Relaxed structures: P63/m Si3N4(11-20) on I4/mmm Ba2ZnN2(110)

2 cells of Si3N4(11-20) on 2 of Ba2ZnN2(110), with [0001] along [1-10]; the film is strained by +1.0% and −1.9% in the plane and +0.6% along its normal. The learned potential PET-MAD placed the film on the substrate, for up to three pairs of terminations. DFT then relaxed up to 6 Å on each side of the interface, with the rest of the substrate held and the rest of the film rigid, and the same atoms of each slab alone.

The interface (32 Ba, 112 N, 60 Si and 16 Zn atoms), relaxed in r2SCAN+rVV10:
220
Lattice="5.863 0 0 0 12.9142 0 0 0 56" pbc="T T F"
Ba 0 2.092 6.878
Ba 2.933 4.366 6.878
Zn 5.853 6.453 6.905
Ba 2.932 8.55 6.878
Ba 0.001 10.823 6.878
Zn 2.921 12.91 6.905
N 2.927 1.811 7.018
N 5.839 4.637 7.021
N 5.858 8.268 7.018
N 2.908 11.095 7.021
Zn 5.858 0 9.701
N 5.857 1.819 9.695
N 2.921 4.638 9.696
Zn 2.926 6.457 9.701
N 2.925 8.277 9.695
N 5.852 11.095 9.696
Ba 2.93 2.002 9.79
Ba 5.86 4.459 9.792
Ba 5.862 8.46 9.79
Ba 2.929 10.916 9.792
Zn 2.931 0 12.709
N 2.931 1.824 12.709
Ba 0 2.006 12.709
Ba 2.931 4.451 12.709
N 0 4.633 12.709
Zn 0 6.457 12.709
N 0 8.281 12.709
Ba 2.931 8.463 12.709
Ba 0 10.908 12.709
N 2.931 11.09 12.709
Zn 0 0 15.64
N 0 1.824 15.64
Ba 2.931 2.006 15.64
Ba 0 4.451 15.64
N 2.931 4.633 15.64
Zn 2.931 6.457 15.64
N 2.931 8.281 15.64
Ba 0 8.463 15.64
Ba 2.931 10.908 15.64
N 0 11.09 15.64
Zn 2.931 0 18.572
N 2.931 1.824 18.572
Ba 0 2.006 18.572
Ba 2.931 4.451 18.572
N 0 4.633 18.572
Zn 0 6.457 18.572
N 0 8.281 18.572
Ba 2.931 8.463 18.572
Ba 0 10.908 18.572
N 2.931 11.09 18.572
Zn 0 0 21.503
N 0 1.824 21.503
Ba 2.931 2.006 21.503
Ba 0 4.451 21.503
N 2.931 4.633 21.503
Zn 2.931 6.457 21.503
N 2.931 8.281 21.503
Ba 0 8.463 21.503
Ba 2.931 10.908 21.503
N 0 11.09 21.503
Ba 0.003 1.997 24.268
N 5.833 4.588 24.305
N 2.932 11.24 24.288
Ba 2.923 4.607 24.357
Zn 5.852 6.436 24.396
N 5.86 8.231 24.534
Zn 2.943 0.091 24.573
Ba 2.926 8.598 24.575
Ba 0.003 10.938 24.598
N 2.954 1.922 24.754
N 2.628 4.639 26.949
Ba 5.849 4.406 26.996
N 2.929 8.413 27.218
Zn 2.858 6.52 27.333
N 0.011 11.264 27.276
Ba 2.899 2.195 27.375
Ba 5.848 8.544 27.492
Zn 0.022 0.005 28.023
Ba 2.935 10.895 28.027
N 0.098 1.87 28.448
N 0.119 6.025 29.25
N 3.067 6.132 29.444
Si 0.11 2.6 29.95
Si 1.591 5.513 29.893
Si 4.527 5.534 29.938
N 1.566 3.708 30.129
N 4.526 3.718 30.117
Si 3.048 3.006 30.515
N 1.599 12.276 30.489
N 4.5 12.277 30.489
Si 0.117 12.745 31.133
Si 3.05 12.746 31.162
N 0.116 1.629 31.412
N 3.05 1.643 31.486
N 1.554 5.907 31.668
N 4.559 5.909 31.692
Si 1.584 7.299 32.522
Si 4.518 7.3 32.545
N 0.12 8.176 32.712
N 3.05 8.168 32.713
Si 1.569 4.769 32.908
Si 4.532 4.766 32.927
N 0.117 12.305 32.935
N 3.049 12.318 32.95
Si 0.118 2.129 33.019
N 3.05 3.906 33.02
Si 3.049 2.119 33.108
N 0.119 3.901 33.098
Si 1.58 11.93 33.74
Si 4.517 11.929 33.739
N 1.575 1.828 33.953
N 4.524 1.83 33.954
N 1.585 10.181 34.002
N 4.514 10.179 34.001
Si 0.119 9.316 34.05
Si 3.049 9.313 34.05
N 1.586 6.107 34.227
N 4.512 6.11 34.234
Si 0.12 6.505 35.175
Si 3.046 6.507 35.176
N 0.118 8.188 35.382
N 3.048 8.189 35.383
N 1.582 12.505 35.393
N 4.516 12.505 35.392
Si 1.582 1.293 35.579
Si 4.514 1.293 35.579
N 0.116 1.78 36.383
N 3.048 1.78 36.383
Si 1.585 11.467 36.742
Si 4.516 11.467 36.742
N 0.117 5.79 36.754
N 3.049 5.79 36.754
N 0.119 10.544 36.76
N 3.051 10.544 36.76
Si 0.117 8.834 36.963
Si 3.049 8.834 36.963
Si 1.583 5.378 37.596
Si 4.515 5.378 37.596
Si 0.116 2.745 37.819
Si 3.047 2.745 37.819
N 1.582 3.669 37.805
N 4.513 3.669 37.805
N 1.584 8.415 37.803
N 4.515 8.415 37.803
N 1.582 12.439 38.174
N 4.514 12.439 38.174
Si 0.117 0.007 38.979
Si 3.048 0.007 38.979
N 0.116 1.709 39.195
N 3.048 1.709 39.195
N 1.583 6.046 39.187
N 4.515 6.046 39.187
Si 1.582 7.75 39.401
Si 4.514 7.75 39.401
N 0.116 8.237 40.204
N 3.048 8.237 40.204
N 0.119 4.087 40.582
N 3.051 4.087 40.582
Si 1.585 5.01 40.564
Si 4.516 5.01 40.564
N 0.117 12.248 40.575
N 3.049 12.248 40.575
Si 0.117 2.377 40.785
Si 3.049 2.377 40.785
Si 1.583 11.835 41.418
Si 4.515 11.835 41.418
N 1.584 1.958 41.624
N 4.515 1.958 41.624
Si 0.116 9.202 41.641
Si 3.047 9.202 41.641
N 1.582 10.126 41.626
N 4.513 10.126 41.626
N 1.582 5.982 41.996
N 4.514 5.982 41.996
Si 0.117 6.464 42.801
Si 3.048 6.464 42.801
N 0.116 8.166 43.017
N 3.048 8.166 43.017
N 1.583 12.503 43.009
N 4.515 12.503 43.009
Si 1.583 1.277 43.221
Si 4.515 1.277 43.221
N 0.117 1.707 44.174
N 3.049 1.707 44.174
Si 1.583 11.366 44.322
Si 4.515 11.366 44.322
N 0.116 5.821 44.394
N 3.048 5.821 44.394
N 0.118 10.498 44.4
N 3.049 10.498 44.4
Si 0.116 8.755 44.645
Si 3.048 8.755 44.645
Si 1.582 5.605 45.276
Si 4.514 5.605 45.276
N 1.582 8.332 45.42
N 4.514 8.332 45.42
Si 0.118 2.903 45.57
Si 3.049 2.903 45.57
N 1.583 3.826 45.583
N 4.515 3.826 45.583
N 1.584 12.469 45.7
N 4.515 12.469 45.7
Si 0.119 0.395 45.956
Si 3.05 0.395 45.956
N 0.114 1.778 46.822
N 3.046 1.778 46.822
N 1.578 6.111 46.887
N 4.51 6.111 46.887
Si 1.581 7.932 47.218
Si 4.513 7.932 47.218
Si 1.58 4.722 47.796
Si 4.511 4.722 47.796
N 0.116 8.333 47.825
N 3.047 8.333 47.825
N 0.114 4.048 48.3
N 3.045 4.048 48.3
Si 0.113 2.169 48.668
Si 3.045 2.169 48.668
N 1.579 1.774 49.227
N 4.511 1.774 49.227

The strained slab of P63/m Si3N4(11-20) alone (80 N and 60 Si atoms), relaxed in r2SCAN+rVV10:
140
Lattice="5.863 0 0 0 12.9142 0 0 0 33.6" pbc="T T F"
N 0.096 5.992 6.758
N 3.027 5.992 6.758
Si 1.561 5.592 7.31
Si 4.493 5.592 7.31
N 1.565 3.715 7.651
N 4.496 3.715 7.651
Si 0.099 3.009 8.111
Si 3.03 3.009 8.111
N 1.565 12.339 8.184
N 4.496 12.339 8.184
Si 0.099 12.743 8.771
Si 3.03 12.743 8.772
N 0.099 1.685 9.097
N 3.03 1.685 9.097
N 1.562 6.003 9.171
N 4.494 6.003 9.171
Si 1.562 7.408 9.998
Si 4.494 7.409 9.998
N 0.097 8.244 10.283
N 3.028 8.244 10.283
Si 1.562 4.889 10.441
Si 4.493 4.891 10.441
N 0.096 3.982 10.488
N 3.028 3.981 10.488
N 0.098 12.403 10.604
N 3.029 12.402 10.604
Si 0.099 2.195 10.704
Si 3.03 2.194 10.704
Si 1.563 11.971 11.358
Si 4.495 11.972 11.357
N 1.564 1.959 11.595
N 4.496 1.959 11.595
N 1.564 10.22 11.606
N 4.495 10.22 11.606
Si 0.097 9.353 11.658
Si 3.029 9.352 11.659
N 1.563 6.107 11.822
N 4.496 6.108 11.823
Si 0.098 6.526 12.763
Si 3.029 6.525 12.762
N 0.098 8.214 12.98
N 3.029 8.213 12.98
N 1.564 12.549 13.007
N 4.495 12.549 13.007
Si 1.563 1.331 13.188
Si 4.495 1.331 13.188
N 0.097 1.818 13.991
N 3.029 1.818 13.991
N 0.098 5.829 14.362
N 3.029 5.829 14.362
N 0.1 10.582 14.368
N 3.032 10.582 14.368
Si 1.565 11.505 14.351
Si 4.497 11.505 14.351
Si 0.098 8.873 14.571
Si 3.029 8.873 14.571
Si 1.564 5.416 15.205
Si 4.496 5.416 15.205
Si 0.097 2.783 15.427
Si 3.028 2.783 15.427
N 1.563 3.707 15.413
N 4.494 3.707 15.413
N 1.564 8.454 15.411
N 4.496 8.454 15.411
N 1.563 12.477 15.782
N 4.495 12.477 15.782
Si 0.097 0.045 16.587
Si 3.029 0.045 16.587
N 0.097 1.748 16.803
N 3.029 1.748 16.803
N 1.564 6.084 16.795
N 4.495 6.084 16.795
Si 1.563 7.788 17.009
Si 4.495 7.788 17.009
N 0.097 8.275 17.813
N 3.029 8.275 17.813
N 0.1 4.125 18.19
N 3.032 4.125 18.19
Si 1.565 5.048 18.172
Si 4.497 5.048 18.172
N 0.098 12.286 18.184
N 3.029 12.286 18.184
Si 0.098 2.416 18.393
Si 3.029 2.416 18.393
Si 1.564 11.873 19.026
Si 4.496 11.873 19.026
N 1.564 1.997 19.233
N 4.496 1.997 19.233
Si 0.097 9.24 19.249
Si 3.028 9.24 19.249
N 1.563 10.164 19.235
N 4.494 10.164 19.235
N 1.563 6.02 19.604
N 4.495 6.02 19.604
Si 0.097 6.502 20.409
Si 3.029 6.502 20.409
N 0.097 8.205 20.625
N 3.029 8.205 20.625
N 1.564 12.541 20.617
N 4.495 12.541 20.617
Si 1.564 1.315 20.829
Si 4.496 1.315 20.829
N 0.098 1.745 21.782
N 3.029 1.745 21.782
Si 1.564 11.404 21.931
Si 4.496 11.404 21.931
N 0.097 5.859 22.002
N 3.028 5.859 22.002
N 0.098 10.536 22.008
N 3.03 10.536 22.008
Si 0.097 8.794 22.253
Si 3.029 8.794 22.253
Si 1.563 5.643 22.885
Si 4.495 5.643 22.885
N 1.563 8.37 23.029
N 4.495 8.37 23.029
Si 0.098 2.942 23.178
Si 3.03 2.942 23.178
N 1.564 3.864 23.191
N 4.496 3.864 23.191
N 1.565 12.507 23.308
N 4.496 12.507 23.308
Si 0.099 0.433 23.564
Si 3.031 0.433 23.564
N 0.095 1.816 24.43
N 3.026 1.816 24.43
N 1.559 6.149 24.495
N 4.491 6.149 24.495
Si 1.562 7.97 24.827
Si 4.494 7.97 24.827
Si 1.56 4.76 25.404
Si 4.492 4.76 25.404
N 0.097 8.371 25.433
N 3.028 8.371 25.433
N 0.095 4.086 25.908
N 3.026 4.086 25.908
Si 0.094 2.207 26.277
Si 3.025 2.207 26.277
N 1.56 1.812 26.835
N 4.491 1.812 26.835
